Relaxed crystal structures

Sr3Sn2O7 (I4/mmm), relaxed in r2SCAN:
{"group": "I4/mmm", "cell": {"a": 4.063, "c": 20.67}, "sites": [["Sr", "2a", 0, 0, 0], ["Sr", "4e", 0, 0, 0.1857], ["Sn", "4e", 0, 0, 0.4011], ["O", "2b", 0, 0, 0.5], ["O", "4e", 0, 0, 0.3021], ["O", "8g", 0, 0.5, 0.097]]}

Ra3Sn2O7 (I4/mmm), relaxed in r2SCAN:
{"group": "I4/mmm", "cell": {"a": 4.201, "c": 22.113}, "sites": [["Ra", "2a", 0, 0, 0], ["Ra", "4e", 0, 0, 0.1848], ["Sn", "4e", 0, 0, 0.4053], ["O", "2b", 0, 0, 0.5], ["O", "4e", 0, 0, 0.3123], ["O", "8g", 0, 0.5, 0.0944]]}

Ba3Ge2O7 (I4/mmm), relaxed in r2SCAN:
{"group": "I4/mmm", "cell": {"a": 3.96, "c": 20.909}, "sites": [["Ba", "2a", 0, 0, 0], ["Ba", "4e", 0, 0, 0.183], ["Ge", "4e", 0, 0, 0.4068], ["O", "2b", 0, 0, 0.5], ["O", "4e", 0, 0, 0.3175], ["O", "8g", 0, 0.5, 0.0934]]}
